Relaxed point defects in NdTm3S6 (P21/m)

Each is one defect in a periodic cell, named by the atoms that it adds and removes. Nearby atoms may have rearranged, and its site needn't be the most stable one. Unless it was free, the lattice is the bulk crystal's, which may come from another functional.

One interstitial H atom (HNd6S36Tm18, charge -1), loosely relaxed in r2SCAN:
61
Lattice="-10.9537 0 -0.0062 3.6409 0 -10.6077 0 -11.8077 0" pbc="T T T"
Tm 0.115 -10.825 -10.579
Tm 0.115 -6.888 -10.579
Tm 0.128 -2.952 -10.554
S 2.179 -8.854 -10.227
S 2.193 -4.933 -10.217
S 2.193 -0.968 -10.218
S -2.498 -10.815 -9.439
S -2.498 -6.893 -9.44
S -2.592 -2.95 -9.328
Nd -7.511 -10.812 -8.547
Nd -7.51 -6.896 -8.547
Nd -7.446 -2.95 -8.462
S -5.255 -5.04 -8.26
S -5.255 -0.863 -8.259
S -5.236 -8.855 -8.194
S 0.505 -10.811 -7.941
S 0.507 -6.897 -7.94
S 0.557 -2.951 -7.931
Tm -3.697 -10.825 -7.087
Tm -3.696 -6.883 -7.087
Tm -4.1 -2.95 -6.973
H -6.208 -2.95 -6.709
S -7.919 -8.854 -6.282
S -7.99 -5.036 -6.315
S -7.992 -0.863 -6.317
Tm 0.362 -8.855 -6.224
Tm 0.288 -4.917 -6.225
Tm 0.287 -0.984 -6.226
S -2.295 -8.855 -5.922
S -2.37 -4.864 -5.949
S -2.37 -1.038 -5.95
S -5.032 -10.834 -4.672
S -5.031 -6.876 -4.673
Tm -7.568 -2.948 -4.639
Tm -7.7 -10.836 -4.367
Tm -7.7 -6.869 -4.368
S -4.963 -2.951 -4.392
S 0.627 -2.949 -4.356
S 0.565 -10.82 -4.316
S 0.564 -6.886 -4.316
Tm -3.639 -8.855 -3.543
Tm -3.56 -4.948 -3.496
Tm -3.56 -0.953 -3.497
S -7.877 -8.852 -2.669
S -7.859 -4.856 -2.721
S -7.858 -1.043 -2.72
S -2.079 -10.803 -2.409
S -2.08 -6.908 -2.409
S -2.029 -2.952 -2.391
Nd 0.165 -8.855 -2.079
Nd 0.202 -4.906 -2.076
Nd 0.202 -0.996 -2.077
S -4.829 -8.857 -1.196
S -4.812 -4.91 -1.165
S -4.812 -0.996 -1.165
S -9.52 -10.817 -0.419
S -9.521 -6.892 -0.42
S -9.512 -2.951 -0.377
Tm -7.454 -8.854 -0.026
Tm -7.427 -4.9 -0.044
Tm -7.427 -1.001 -0.044
